Relaxed point defects in MgAl2Si2C4 (P21/c)

Each is one defect in a periodic cell, named by the atoms that it adds and removes. Nearby atoms may have rearranged, and its site needn't be the most stable one. Unless it was free, the lattice is the bulk crystal's, which may come from another functional.

One C vacancy (Al16C31Mg8Si16, charge +4), loosely relaxed in r2SCAN:
71
Lattice="0.0167 6.4846 -5.5582 0.0167 -6.4846 -5.5582 -10.8502 0 0.0134" pbc="T T T"
Mg -0.103 0.788 -9.742
Si -8.593 2.015 -9.01
C -6.806 2.315 -8.875
C -1.479 -0.893 -8.846
Al -8.61 -0.784 -8.833
Al -3.903 2.47 -8.772
Si -4.6 -0.873 -8.75
C -6.548 -0.729 -8.74
C -1.713 2.502 -8.731
C -9.166 -2.494 -7.92
Al -6.716 -2.506 -7.903
Al -2.191 0.699 -7.906
C -4.283 0.752 -7.917
C -4.058 -2.31 -7.764
Si -2.136 -2.347 -7.834
C -9.394 0.894 -7.826
Si -6.187 0.869 -7.835
Mg -0.027 -3.996 -6.992
Mg -10.797 -0.852 -6.968
Mg -0.164 2.284 -6.85
Si -8.685 -5.636 -6.066
C -6.798 -5.541 -6.1
C -1.472 -2.357 -6.07
C -6.791 0.932 -6.1
C -1.506 4.117 -6.068
C -1.76 -5.769 -5.954
Al -3.929 -5.725 -5.984
Al -8.592 -2.463 -5.966
C -6.538 -2.502 -5.958
Si -4.599 -2.399 -6.018
Al -3.948 0.753 -5.986
Si -8.68 0.877 -6.037
C -6.547 3.98 -5.952
Si -4.562 4.072 -5.987
C -1.738 0.726 -5.949
Al -8.487 4.033 -5.668
C -9.288 5.759 -5.21
Si -6.193 -4.113 -5.097
C -4.285 -3.997 -5.133
Al -2.181 -3.973 -5.143
Si -2.148 -0.899 -5.061
C -9.249 -0.737 -5.129
Al -6.494 -0.737 -5.147
Si -6.196 2.34 -5.068
C -9.402 2.371 -5.095
C -4.289 2.48 -5.125
Al -2.203 2.505 -5.101
Al -6.391 5.79 -5.136
C -9.405 -4.108 -5.037
C -4.103 -0.932 -4.996
C -4.136 5.557 -4.99
Si -2.167 5.58 -5.04
Mg -0.03 -2.404 -4.345
Mg -0.075 0.778 -4.175
Mg -0.018 4.054 -4.189
Al -8.496 -0.407 -3.365
C -1.484 -0.907 -3.275
C -6.818 2.296 -3.332
Si -8.722 2.398 -3.274
Si -4.579 -0.835 -3.223
C -6.568 -0.738 -3.165
Al -3.977 2.503 -3.19
C -1.731 2.517 -3.17
Al -2.198 0.743 -2.361
C -4.295 0.757 -2.355
Al -6.374 -2.524 -2.35
Si -2.126 -2.365 -2.278
C -9.427 0.911 -2.262
Si -6.199 0.906 -2.281
C -4.149 -2.331 -2.225
Mg -0.094 -0.651 -1.3

One C vacancy (Al16C31Mg8Si16, charge -4), loosely relaxed in r2SCAN:
71
Lattice="0.0167 6.4846 -5.5582 0.0167 -6.4846 -5.5582 -10.8502 0 0.0134" pbc="T T T"
Mg -0.042 0.836 -9.679
Si -8.65 2.342 -8.853
C -6.688 2.278 -8.905
C -1.422 -0.884 -8.823
C -6.517 -0.759 -8.778
Si -4.61 -0.84 -8.782
Al -8.594 -0.711 -8.794
Al -4.468 2.445 -8.712
C -1.493 2.525 -8.716
C -9.036 -2.489 -7.916
Al -6.848 -2.472 -7.891
Si -2.098 -2.404 -7.855
C -4.158 0.709 -7.918
C -9.346 0.899 -7.857
C -4.027 -2.338 -7.8
Al -2.17 0.786 -7.828
Si -6.42 0.802 -7.548
Mg 0.01 -4.001 -6.955
Mg -10.784 -0.736 -6.894
Mg 0.007 2.397 -6.91
Si -8.678 -5.605 -6.058
C -6.776 -5.567 -6.118
C -1.443 -2.369 -6.051
Si -8.558 0.902 -6.061
C -1.399 4.132 -6.059
Al -3.918 -5.74 -5.99
Si -4.599 -2.349 -6.026
Al -4.464 0.778 -5.962
C -6.541 3.948 -5.978
Al -8.609 3.995 -5.963
Si -4.624 4.029 -5.99
C -1.733 -5.745 -5.936
C -6.522 -2.474 -5.947
Al -8.602 -2.447 -5.943
C -1.445 0.726 -5.939
Si -6.539 1.988 -5.403
Al -6.726 -0.546 -5.254
C -4.066 2.519 -5.153
C -9.147 5.771 -5.168
C -9.333 -4.117 -5.067
Si -6.208 -4.127 -5.132
C -4.28 -3.987 -5.138
Si -2.079 -0.833 -5.074
C -9.197 -0.717 -5.143
Al -2.128 2.451 -5.075
Al -6.685 5.716 -5.145
Al -2.195 -3.955 -5.031
C -3.971 -0.925 -5.006
C -9.378 2.408 -5.02
C -4.062 5.537 -5.008
Si -2.119 5.565 -5.037
Mg -10.814 0.821 -4.171
Mg -10.804 -2.444 -4.136
Mg -10.8 4.024 -4.135
Si -4.597 -0.894 -3.252
C -1.45 -0.869 -3.256
Al -8.609 -0.739 -3.255
C -6.698 2.318 -3.308
Si -8.651 2.375 -3.276
Al -4.538 2.532 -3.302
C -6.527 -0.768 -3.21
C -1.468 2.522 -3.153
C -9.055 -2.519 -2.384
Al -6.867 -2.503 -2.352
C -4.277 0.753 -2.38
Al -2.179 0.819 -2.387
Si -2.115 -2.397 -2.278
Si -6.221 0.831 -2.305
C -9.323 0.883 -2.279
C -4.044 -2.346 -2.222
Mg -10.833 -0.783 -1.377

One C vacancy (Al16C31Mg8Si16, charge -2), relaxed in r2SCAN:
71
Lattice="0.0167 6.4846 -5.5582 0.0167 -6.4846 -5.5582 -10.8502 0 0.0134" pbc="T T T"
Mg 0.011 0.808 -9.714
C -6.521 -0.776 -8.887
Si -4.597 -0.88 -8.817
C -1.398 -0.883 -8.807
Al -8.619 -0.712 -8.847
Si -8.692 2.419 -8.784
C -6.768 2.391 -8.791
Al -3.976 2.509 -8.743
C -1.699 2.504 -8.724
C -9.081 -2.512 -7.958
Al -6.86 -2.5 -7.954
C -4.277 0.738 -7.926
Al -2.166 0.727 -7.883
Si -6.217 0.848 -7.918
C -4.023 -2.296 -7.769
Si -2.102 -2.345 -7.822
C -9.342 0.881 -7.828
Al -6.613 3.994 -7.37
Mg -10.769 -0.789 -6.951
Mg 0.002 2.467 -6.95
Mg -0.018 -4.059 -6.949
C -6.807 -5.481 -6.103
C -6.749 0.792 -6.15
Si -8.678 0.878 -6.058
Al -3.975 -5.74 -5.971
C -1.698 -5.744 -5.958
Si -8.72 -5.588 -6.027
Al -8.64 -2.514 -5.994
C -6.542 -2.502 -5.983
Si -4.634 -2.361 -6.022
C -1.432 -2.358 -6.047
Al -4.068 0.741 -5.967
Al -8.706 4.028 -5.998
C -1.42 4.122 -6.046
Si -4.581 4.164 -6.003
C -1.683 0.717 -5.945
Al -6.711 5.637 -5.377
Si -6.24 2.372 -5.288
C -4.282 -3.98 -5.135
Al -2.172 -3.975 -5.114
Al -6.857 -0.794 -5.073
C -9.104 -0.744 -5.132
C -9.415 2.334 -5.052
C -4.236 2.506 -5.145
Al -2.172 2.498 -5.12
C -9.327 5.81 -5.145
C -9.378 -4.102 -5.032
Si -6.223 -4.094 -5.037
C -4.039 -0.947 -4.984
Si -2.123 -0.889 -5.044
C -3.936 5.563 -4.958
Si -2.071 5.595 -5.032
Mg -10.801 -2.442 -4.151
Mg 0.006 0.764 -4.17
Mg -10.786 4.055 -4.166
C -6.78 2.313 -3.431
C -1.445 -0.869 -3.279
Si -8.704 2.326 -3.308
Si -4.642 -0.893 -3.225
Al -4.05 2.504 -3.213
C -1.687 2.526 -3.16
Al -8.629 -0.82 -3.136
C -6.551 -0.797 -3.112
C -9.369 -2.521 -2.378
C -4.292 0.746 -2.361
Al -2.183 0.748 -2.352
Si -2.101 -2.343 -2.263
C -9.37 0.873 -2.267
Si -6.225 0.894 -2.328
C -3.986 -2.289 -2.215
Mg -10.805 -0.816 -1.381

One C vacancy (Al16C31Mg8Si16, charge +3, atomic moments summing to 0.3 μB), loosely relaxed in r2SCAN:
71
Lattice="0.0167 6.4846 -5.5582 0.0167 -6.4846 -5.5582 -10.8502 0 0.0134" pbc="T T T"
Mg -0.072 0.783 -9.745
Si -8.623 2.121 -8.948
C -6.796 2.312 -8.877
Si -4.608 -0.879 -8.752
C -1.461 -0.892 -8.847
Al -8.618 -0.762 -8.839
Al -3.908 2.474 -8.773
C -6.546 -0.735 -8.735
C -1.716 2.506 -8.729
C -9.124 -2.5 -7.93
Al -6.811 -2.504 -7.904
Al -2.181 0.702 -7.907
C -4.281 0.75 -7.918
C -4.035 -2.304 -7.762
Si -2.123 -2.346 -7.832
C -9.387 0.882 -7.824
Si -6.191 0.87 -7.84
Mg -0.011 -3.996 -6.989
Mg -10.787 -0.838 -6.957
Mg -0.127 2.316 -6.873
Si -8.69 -5.623 -6.055
C -6.798 -5.54 -6.101
C -1.457 -2.357 -6.066
C -6.792 0.933 -6.101
C -1.499 4.119 -6.068
C -1.754 -5.769 -5.951
Al -3.935 -5.728 -5.983
Al -8.605 -2.467 -5.959
C -6.54 -2.501 -5.96
Si -4.607 -2.394 -6.026
Al -3.947 0.752 -5.985
Si -8.686 0.871 -6.033
C -6.549 3.98 -5.955
Si -4.572 4.08 -5.988
C -1.736 0.726 -5.949
Al -8.533 4.033 -5.806
C -9.274 5.765 -5.202
Si -6.197 -4.115 -5.093
C -4.284 -3.994 -5.138
Al -2.174 -3.972 -5.142
Si -2.142 -0.902 -5.059
C -9.24 -0.737 -5.127
Al -6.537 -0.735 -5.138
Si -6.202 2.345 -5.07
C -9.396 2.373 -5.096
C -4.287 2.483 -5.129
Al -2.193 2.506 -5.101
Al -6.445 5.781 -5.132
C -9.401 -4.107 -5.037
C -4.097 -0.935 -4.997
C -4.126 5.556 -4.987
Si -2.159 5.58 -5.039
Mg -0.009 -2.413 -4.302
Mg -0.053 0.774 -4.176
Mg 0.012 4.06 -4.199
C -1.485 -0.902 -3.273
Al -8.547 -0.542 -3.296
C -6.813 2.297 -3.334
Si -8.72 2.375 -3.287
Si -4.584 -0.837 -3.226
C -6.567 -0.74 -3.164
Al -3.99 2.509 -3.19
C -1.719 2.517 -3.169
Al -6.404 -2.525 -2.35
Al -2.192 0.747 -2.357
C -4.296 0.758 -2.357
Si -2.134 -2.36 -2.276
C -9.42 0.904 -2.264
Si -6.209 0.902 -2.287
C -4.141 -2.327 -2.223
Mg -0.067 -0.676 -1.316

One C vacancy (Al16C31Mg8Si16, charge -3, atomic moments summing to 0.4 μB), loosely relaxed in r2SCAN:
71
Lattice="0.0167 6.4846 -5.5582 0.0167 -6.4846 -5.5582 -10.8502 0 0.0134" pbc="T T T"
Mg -0.055 0.834 -9.681
Si -8.658 2.346 -8.858
C -6.69 2.27 -8.9
Si -4.599 -0.864 -8.793
C -1.436 -0.883 -8.827
C -6.516 -0.788 -8.796
Al -8.602 -0.711 -8.8
Al -4.397 2.46 -8.727
C -1.528 2.518 -8.711
C -9.042 -2.483 -7.915
Al -6.85 -2.482 -7.89
C -4.203 0.709 -7.913
C -9.35 0.911 -7.86
Si -2.092 -2.4 -7.848
C -4.019 -2.336 -7.793
Al -2.185 0.772 -7.826
Si -6.351 0.772 -7.671
Mg 0.01 -3.995 -6.949
Mg -10.774 -0.729 -6.902
Mg -0.024 2.401 -6.915
Si -8.679 -5.596 -6.058
C -6.775 -5.573 -6.113
Si -8.589 0.981 -6.071
C -1.405 4.129 -6.058
Al -3.915 -5.745 -5.991
Al -8.593 -2.445 -5.951
C -1.429 -2.367 -6.046
Si -4.595 -2.349 -6.023
C -6.549 3.871 -5.978
Al -8.64 4.003 -5.973
Si -4.62 4.016 -5.996
C -1.733 -5.747 -5.939
C -6.514 -2.465 -5.944
C -1.449 0.723 -5.943
Al -4.461 0.766 -5.938
Si -6.535 1.997 -5.264
C -9.067 -0.668 -5.172
Al -6.758 -0.532 -5.236
C -4.075 2.513 -5.151
Al -6.689 5.685 -5.161
C -9.144 5.777 -5.173
C -9.333 -4.103 -5.067
Si -6.196 -4.129 -5.129
C -4.274 -3.99 -5.144
Si -2.074 -0.836 -5.075
Al -2.13 2.448 -5.075
Al -2.193 -3.959 -5.04
C -3.97 -0.931 -5.001
C -9.403 2.431 -5.018
C -4.072 5.53 -5.015
Si -2.123 5.564 -5.046
Mg -10.824 0.838 -4.164
Mg -10.823 -2.477 -4.117
Mg -10.813 4.031 -4.142
C -1.44 -0.869 -3.264
C -6.708 2.31 -3.305
Si -8.678 2.382 -3.269
Al -4.481 2.527 -3.282
Si -4.598 -0.893 -3.249
C -6.523 -0.771 -3.195
Al -8.602 -0.722 -3.243
C -1.479 2.523 -3.151
C -9.064 -2.51 -2.399
Al -6.872 -2.516 -2.354
C -4.275 0.751 -2.377
Al -2.175 0.815 -2.385
Si -2.118 -2.388 -2.275
Si -6.214 0.827 -2.295
C -9.334 0.89 -2.277
C -4.041 -2.338 -2.219
Mg -10.841 -0.771 -1.378

One C vacancy (Al16C31Mg8Si16, charge -5, atomic moments summing to 0.3 μB), loosely relaxed in r2SCAN:
71
Lattice="0.0167 6.4846 -5.5582 0.0167 -6.4846 -5.5582 -10.8502 0 0.0134" pbc="T T T"
Mg -0.034 0.844 -9.673
C -6.687 2.271 -8.913
C -1.423 -0.884 -8.819
C -6.515 -0.775 -8.793
Si -4.612 -0.837 -8.776
Al -8.585 -0.704 -8.781
Si -8.641 2.336 -8.842
Al -4.496 2.448 -8.716
C -1.478 2.531 -8.712
C -9.043 -2.487 -7.913
Al -6.864 -2.474 -7.889
C -4.15 0.723 -7.928
C -9.357 0.9 -7.858
Si -2.106 -2.406 -7.849
C -4.032 -2.337 -7.8
Al -2.172 0.793 -7.826
Si -6.406 0.747 -7.529
Mg 0.015 -3.999 -6.946
Mg -10.782 -0.738 -6.888
Mg 0.014 2.393 -6.906
Si -8.68 -5.612 -6.051
C -6.776 -5.576 -6.125
Si -8.545 0.891 -6.075
C -1.387 4.137 -6.059
Al -3.921 -5.731 -5.983
C -6.535 -2.483 -5.95
C -1.448 -2.368 -6.048
Si -4.622 -2.313 -6.034
Al -4.491 0.78 -5.963
C -6.523 3.941 -5.99
Al -8.603 3.966 -5.96
Si -4.609 4.022 -5.985
C -1.734 -5.739 -5.931
Al -8.605 -2.438 -5.939
C -1.436 0.727 -5.938
Si -6.581 2.007 -5.456
Al -6.697 -0.545 -5.3
C -4.03 2.521 -5.151
Al -6.681 5.705 -5.153
C -9.15 5.757 -5.163
C -9.333 -4.12 -5.063
Si -6.215 -4.128 -5.139
C -4.284 -3.969 -5.143
Si -2.076 -0.828 -5.068
C -9.242 -0.728 -5.133
Al -2.107 2.455 -5.066
Al -2.201 -3.948 -5.022
C -3.956 -0.914 -4.992
C -9.408 2.401 -5.002
C -4.053 5.543 -5.008
Si -2.114 5.571 -5.037
Mg -10.806 0.807 -4.167
Mg -10.795 -2.437 -4.13
Mg -10.791 4.03 -4.127
Si -4.59 -0.89 -3.25
Al -8.614 -0.74 -3.264
C -6.712 2.321 -3.317
Si -8.669 2.371 -3.276
Al -4.544 2.535 -3.313
C -1.446 -0.862 -3.249
C -6.524 -0.767 -3.23
C -1.464 2.525 -3.14
C -9.043 -2.516 -2.378
Al -6.88 -2.506 -2.36
C -4.281 0.758 -2.376
Al -2.18 0.824 -2.379
Si -2.11 -2.395 -2.277
Si -6.228 0.833 -2.319
C -9.322 0.878 -2.271
C -4.038 -2.346 -2.222
Mg -10.814 -0.791 -1.379

One C vacancy (Al16C31Mg8Si16, charge -1, atomic moments summing to 0.4 μB), relaxed in r2SCAN:
71
Lattice="0.0167 6.4846 -5.5582 0.0167 -6.4846 -5.5582 -10.8502 0 0.0134" pbc="T T T"
Mg 0.018 0.803 -9.705
C -6.511 -0.788 -8.863
Si -4.588 -0.867 -8.806
C -1.388 -0.875 -8.815
Al -8.605 -0.737 -8.831
Si -8.684 2.387 -8.791
C -6.763 2.371 -8.803
Al -3.953 2.517 -8.745
C -1.698 2.516 -8.72
C -9.089 -2.526 -7.947
Al -6.859 -2.514 -7.938
Al -2.168 0.73 -7.884
Si -6.208 0.846 -7.909
C -4.277 0.754 -7.925
C -4.022 -2.284 -7.767
Si -2.105 -2.339 -7.826
C -9.351 0.862 -7.833
Al -6.613 3.997 -7.514
Mg -10.768 -0.813 -6.962
Mg -0.019 2.446 -6.95
Mg -0.022 -4.074 -6.936
C -6.789 -5.5 -6.096
C -1.429 -2.348 -6.053
C -6.775 0.816 -6.147
Si -8.702 0.854 -6.058
C -1.426 4.134 -6.052
Al -3.952 -5.713 -5.975
C -1.681 -5.731 -5.961
Si -8.697 -5.608 -6.032
Al -8.642 -2.534 -5.985
C -6.542 -2.508 -5.975
Si -4.632 -2.35 -6.022
Al -4.07 0.771 -5.973
Al -8.698 3.937 -5.988
Si -4.575 4.238 -6.013
C -1.713 0.74 -5.943
Al -6.685 5.644 -5.333
Si -6.308 2.365 -5.225
C -4.328 2.561 -5.166
C -9.212 5.746 -5.163
C -4.271 -3.964 -5.134
Al -2.16 -3.96 -5.113
Si -2.131 -0.879 -5.052
C -9.109 -0.762 -5.129
Al -6.864 -0.793 -5.08
Al -2.188 2.523 -5.127
C -9.373 -4.133 -5.028
Si -6.201 -4.099 -5.041
C -4.048 -0.924 -4.995
C -9.43 2.304 -5.04
C -3.93 5.601 -4.952
Si -2.065 5.611 -5.035
Mg -10.794 -2.438 -4.155
Mg -0.016 0.764 -4.172
Mg -10.796 4.031 -4.154
C -6.805 2.293 -3.395
C -1.447 -0.867 -3.285
Si -8.722 2.309 -3.285
Si -4.633 -0.868 -3.241
Al -4.061 2.526 -3.22
C -1.711 2.534 -3.174
Al -8.636 -0.809 -3.143
C -6.553 -0.786 -3.115
C -9.301 -2.537 -2.363
C -4.29 0.763 -2.367
Al -2.182 0.755 -2.358
Si -2.105 -2.33 -2.268
C -9.38 0.859 -2.255
Si -6.218 0.889 -2.311
C -4.007 -2.272 -2.224
Mg -10.79 -0.824 -1.381

One Al vacancy (Al15C32Mg8Si16, charge -3), relaxed in r2SCAN:
71
Lattice="0.0167 6.4846 -5.5582 0.0167 -6.4846 -5.5582 -10.8502 0 0.0134" pbc="T T T"
Mg 0.008 0.883 -9.682
C -6.693 2.259 -8.926
Si -4.619 -0.87 -8.805
C -1.424 -0.86 -8.827
Al -8.631 -0.727 -8.78
Si -8.579 2.447 -8.794
C -6.536 -0.765 -8.731
C -1.505 2.521 -8.724
Al -4.625 2.601 -8.713
C -9.106 -2.52 -7.949
Al -6.851 -2.507 -7.917
Si -6.243 0.848 -7.859
C -4.284 0.768 -7.934
Al -2.204 0.824 -7.938
C -4.017 -2.287 -7.768
Si -2.098 -2.333 -7.821
C -9.31 0.895 -7.835
Mg -10.804 2.498 -6.98
Mg -0.047 -4.065 -6.928
Mg -10.819 -0.754 -6.937
Si -8.688 -5.591 -6.068
C -6.774 -5.565 -6.147
Si -8.676 0.893 -6.053
C -6.767 0.948 -6.103
Al -8.485 3.954 -6.136
Si -4.686 4.122 -6.053
C -1.418 4.126 -6.05
Al -3.994 -5.738 -5.968
Al -8.654 -2.492 -5.988
C -6.549 -2.495 -5.979
Si -4.628 -2.363 -6.019
C -1.442 -2.37 -6.042
Al -4.007 0.737 -5.981
C -1.707 0.717 -5.959
C -1.712 -5.742 -5.931
C -6.52 3.988 -5.874
C -9.09 5.745 -5.177
Si -6.247 -4.142 -5.132
C -4.296 -3.975 -5.129
C -9.107 -0.728 -5.145
Al -6.812 -0.731 -5.105
C -9.351 2.365 -5.071
Si -6.195 2.395 -5.07
C -4.257 2.495 -5.143
Al -2.155 2.504 -5.123
Al -6.84 5.723 -5.136
C -9.323 -4.118 -5.043
Al -2.221 -3.971 -5.021
C -4.044 -0.95 -4.982
Si -2.127 -0.9 -5.037
C -4.029 5.535 -4.995
Si -2.111 5.586 -5.047
Mg -10.719 4.066 -4.233
Mg -10.789 -2.475 -4.112
Mg -10.803 0.725 -4.146
C -1.441 -0.881 -3.279
Si -8.696 2.326 -3.294
C -6.785 2.309 -3.319
Si -4.702 -0.915 -3.214
C -6.535 -0.684 -3.216
Al -3.978 2.503 -3.2
C -1.71 2.518 -3.157
Al -8.515 -0.863 -3.135
C -9.311 -2.525 -2.383
C -4.271 0.744 -2.358
Si -2.127 -2.395 -2.291
Al -2.186 0.718 -2.335
C -9.375 0.86 -2.281
Si -6.206 0.868 -2.343
C -4 -2.308 -2.212
Mg -10.75 -0.875 -1.423

One Al vacancy (Al15C32Mg8Si16, charge -2, atomic moments summing to 0.5 μB), loosely relaxed in r2SCAN:
71
Lattice="0.0167 6.4846 -5.5582 0.0167 -6.4846 -5.5582 -10.8502 0 0.0134" pbc="T T T"
Mg 0.005 0.882 -9.686
C -6.7 2.255 -8.907
Si -4.612 -0.874 -8.807
C -1.42 -0.862 -8.828
C -6.532 -0.777 -8.752
Al -8.631 -0.726 -8.782
Si -8.589 2.437 -8.789
C -1.51 2.52 -8.724
Al -4.597 2.583 -8.715
C -9.105 -2.518 -7.952
Al -6.852 -2.511 -7.919
Si -6.235 0.83 -7.863
C -4.283 0.759 -7.932
Al -2.199 0.818 -7.942
C -4.017 -2.288 -7.768
Si -2.097 -2.329 -7.818
C -9.314 0.892 -7.83
Mg -10.816 2.49 -6.981
Mg -0.054 -4.056 -6.931
Mg -10.822 -0.758 -6.938
Si -8.695 -5.579 -6.066
C -6.781 -5.538 -6.145
C -6.775 0.917 -6.106
Al -8.518 3.955 -6.116
C -1.424 4.127 -6.054
Al -3.969 -5.732 -5.966
Al -8.661 -2.498 -5.992
C -6.548 -2.499 -5.98
Si -4.624 -2.361 -6.019
C -1.442 -2.368 -6.04
Al -3.978 0.732 -5.985
C -1.708 0.716 -5.96
Si -8.686 0.888 -6.048
Si -4.65 4.124 -6.04
C -1.714 -5.741 -5.933
C -6.515 3.986 -5.893
C -9.081 5.749 -5.182
Si -6.235 -4.128 -5.121
C -4.294 -3.974 -5.129
Al -6.843 -0.76 -5.105
C -9.104 -0.733 -5.136
C -9.359 2.364 -5.072
Si -6.181 2.353 -5.096
C -4.258 2.492 -5.146
Al -2.147 2.503 -5.127
Al -6.845 5.749 -5.15
C -9.331 -4.115 -5.039
Al -2.217 -3.967 -5.023
C -4.045 -0.947 -4.979
Si -2.123 -0.901 -5.035
C -4.027 5.539 -4.995
Si -2.104 5.588 -5.046
Mg -10.731 4.064 -4.22
Mg -10.792 -2.476 -4.112
Mg -10.82 0.732 -4.144
C -6.795 2.307 -3.352
C -1.445 -0.882 -3.276
Si -8.711 2.329 -3.296
Si -4.677 -0.9 -3.214
C -6.539 -0.678 -3.189
Al -3.957 2.508 -3.202
C -1.71 2.523 -3.162
Al -8.549 -0.841 -3.129
C -9.298 -2.523 -2.38
C -4.269 0.754 -2.357
Si -2.123 -2.397 -2.293
Al -2.178 0.724 -2.337
C -9.383 0.868 -2.278
Si -6.186 0.891 -2.328
C -4.008 -2.309 -2.215
Mg -10.762 -0.868 -1.418

One Si vacancy (Al16C32Mg8Si15, charge -4), relaxed in r2SCAN:
71
Lattice="0.0167 6.4846 -5.5582 0.0167 -6.4846 -5.5582 -10.8502 0 0.0134" pbc="T T T"
Mg 0.015 0.832 -9.661
C -6.713 2.45 -8.996
C -6.536 -0.856 -8.836
C -1.377 -0.889 -8.835
Si -4.709 -0.76 -8.756
Si -8.56 2.322 -8.839
Al -8.485 -0.69 -8.744
Al -4.708 2.362 -8.676
C -1.414 2.52 -8.719
C -4.054 0.723 -7.958
C -9.154 -2.499 -7.933
Al -6.707 -2.482 -7.943
Al -2.145 0.795 -7.855
C -4.039 -2.287 -7.792
Si -2.12 -2.318 -7.825
C -9.293 0.896 -7.817
Mg -0.061 -4.024 -6.917
Mg -10.746 -0.759 -6.939
Mg -10.804 2.399 -6.926
Al -4.703 0.718 -6.165
Si -8.699 -5.598 -6.055
C -6.789 -5.542 -6.133
Si -8.548 0.912 -6.074
C -1.457 4.102 -6.057
Al -3.942 -5.731 -5.961
Al -8.622 -2.509 -6.014
C -6.526 -2.461 -6.015
C -1.46 -2.361 -6.041
Si -4.596 -2.349 -6.028
Al -8.62 4.006 -5.957
C -6.534 3.975 -5.985
Si -4.606 4.102 -6.033
C -1.721 -5.748 -5.931
C -1.423 0.722 -5.945
C -6.7 0.928 -5.932
Si -6.236 -4.078 -5.152
Al -2.191 2.406 -5.178
C -4.28 2.474 -5.162
C -9.144 5.774 -5.152
C -9.34 -4.126 -5.052
C -4.29 -3.975 -5.133
Al -6.871 -0.76 -5.081
Si -2.114 -0.815 -5.096
C -9.06 -0.733 -5.149
Al -6.729 5.739 -5.135
Al -2.221 -3.959 -4.988
C -4.043 -0.875 -5.038
C -9.316 2.373 -5.04
Si -6.23 2.392 -5.019
C -4.053 5.542 -4.993
Si -2.13 5.571 -5.023
Mg -10.815 0.782 -4.209
Mg -10.789 -2.499 -4.118
Mg -10.783 4.069 -4.137
Si -4.612 -0.899 -3.257
C -1.464 -0.891 -3.279
C -6.79 2.304 -3.267
Si -8.695 2.375 -3.252
Al -8.648 -0.731 -3.185
Al -3.95 2.509 -3.222
C -1.732 2.513 -3.174
C -6.541 -0.745 -3.142
C -9.08 -2.516 -2.358
C -4.274 0.739 -2.363
Al -6.887 -2.493 -2.349
C -4.051 -2.376 -2.258
Si -2.127 -2.439 -2.31
Al -2.178 0.726 -2.344
C -9.406 0.889 -2.269
Si -6.189 0.874 -2.303
Mg -10.841 -0.815 -1.358

One Si vacancy (Al16C32Mg8Si15, charge -3, atomic moments summing to 0.5 μB), relaxed in r2SCAN:
71
Lattice="0.0167 6.4846 -5.5582 0.0167 -6.4846 -5.5582 -10.8502 0 0.0134" pbc="T T T"
Mg 0.001 0.844 -9.668
C -6.708 2.444 -8.979
C -1.371 -0.897 -8.841
C -6.512 -0.848 -8.85
Si -4.63 -0.801 -8.782
Al -8.558 -0.723 -8.776
Si -8.556 2.324 -8.837
Al -4.7 2.363 -8.676
C -1.425 2.504 -8.712
C -4.07 0.705 -7.964
C -9.134 -2.501 -7.937
Al -6.751 -2.485 -7.891
Al -2.14 0.776 -7.858
C -4.032 -2.301 -7.793
Si -2.113 -2.327 -7.83
C -9.27 0.88 -7.827
Mg -0.065 -4.034 -6.913
Mg -10.76 -0.767 -6.928
Mg -10.81 2.398 -6.921
Al -4.703 0.716 -6.16
Si -8.707 -5.571 -6.063
C -6.798 -5.497 -6.144
Si -8.548 0.909 -6.072
C -1.455 4.096 -6.062
Al -3.928 -5.728 -5.962
Al -8.638 -2.498 -5.995
C -6.525 -2.435 -5.992
C -1.461 -2.369 -6.046
Si -4.586 -2.344 -6.023
C -1.427 0.715 -5.953
Al -8.63 4.001 -5.961
Si -4.597 4.1 -6.029
C -1.718 -5.749 -5.929
C -6.699 0.935 -5.94
C -6.532 4.008 -5.944
Al -2.189 2.4 -5.183
C -4.276 2.471 -5.164
C -9.126 5.782 -5.168
Al -6.776 5.802 -5.178
Si -6.23 -4.06 -5.146
C -4.292 -3.974 -5.129
Si -2.119 -0.823 -5.097
C -9.063 -0.725 -5.147
Al -6.876 -0.744 -5.058
C -9.349 -4.119 -5.042
Al -2.224 -3.96 -4.987
C -4.044 -0.87 -5.037
C -9.316 2.372 -5.043
Si -6.219 2.401 -5.02
C -4.036 5.536 -5.001
Si -2.116 5.565 -5.033
Mg -10.819 0.778 -4.208
Mg -10.81 4.029 -4.15
Mg -10.8 -2.503 -4.115
Si -4.61 -0.899 -3.253
C -1.464 -0.898 -3.284
C -6.785 2.331 -3.272
Si -8.694 2.365 -3.258
Al -8.655 -0.73 -3.182
Al -3.927 2.498 -3.224
C -1.725 2.505 -3.178
C -6.54 -0.734 -3.122
C -9.078 -2.52 -2.359
C -4.269 0.738 -2.361
Al -6.887 -2.484 -2.33
C -4.058 -2.382 -2.255
Si -2.131 -2.442 -2.311
Al -2.17 0.718 -2.342
C -9.408 0.891 -2.268
Si -6.179 0.894 -2.307
Mg -10.842 -0.818 -1.369
